Relaxed structures from a DFT study of gaseous MoMe(CO); name: carbonyl(methyl)molybdenum

They can include metastable forms and fragments. An ion may have rearranged or come apart. Learned potentials proposed many of the starting structures.

The neutral form of MoMe(CO) (2 C, 3 H, 1 Mo and 1 O atoms, sextet), relaxed in ωB97X-D3(BJ):
7
pbc="F F F"
Mo 0.091 0.352 -0.535
C -0.229 -0.832 1.268
H 0.528 -1.619 1.389
H -1.206 -1.334 1.268
H -0.192 -0.22 2.18
C 0.416 1.519 -2.316
O 0.592 2.133 -3.254

The cation of MoMe(CO) (2 C, 3 H, 1 Mo and 1 O atoms, charge +1, quintet), relaxed in ωB97X-D3(BJ):
7
pbc="F F F"
Mo -0.774 -0.658 -1.087
C -0.209 -0.556 0.896
H 0.863 -0.71 1.052
H -0.756 -1.404 1.347
H -0.523 0.366 1.393
C 0.386 1.035 -1.675
O 1.013 1.927 -1.925

The anion of MoMe(CO) (2 C, 3 H, 1 Mo and 1 O atoms, charge -1, quintet), relaxed in ωB97X-D3(BJ):
7
pbc="F F F"
Mo 0.024 0.386 -0.652
C -0.218 -0.845 1.264
H 0.582 -1.591 1.404
H -1.166 -1.41 1.266
H -0.23 -0.226 2.177
C 0.382 1.505 -2.257
O 0.626 2.18 -3.201
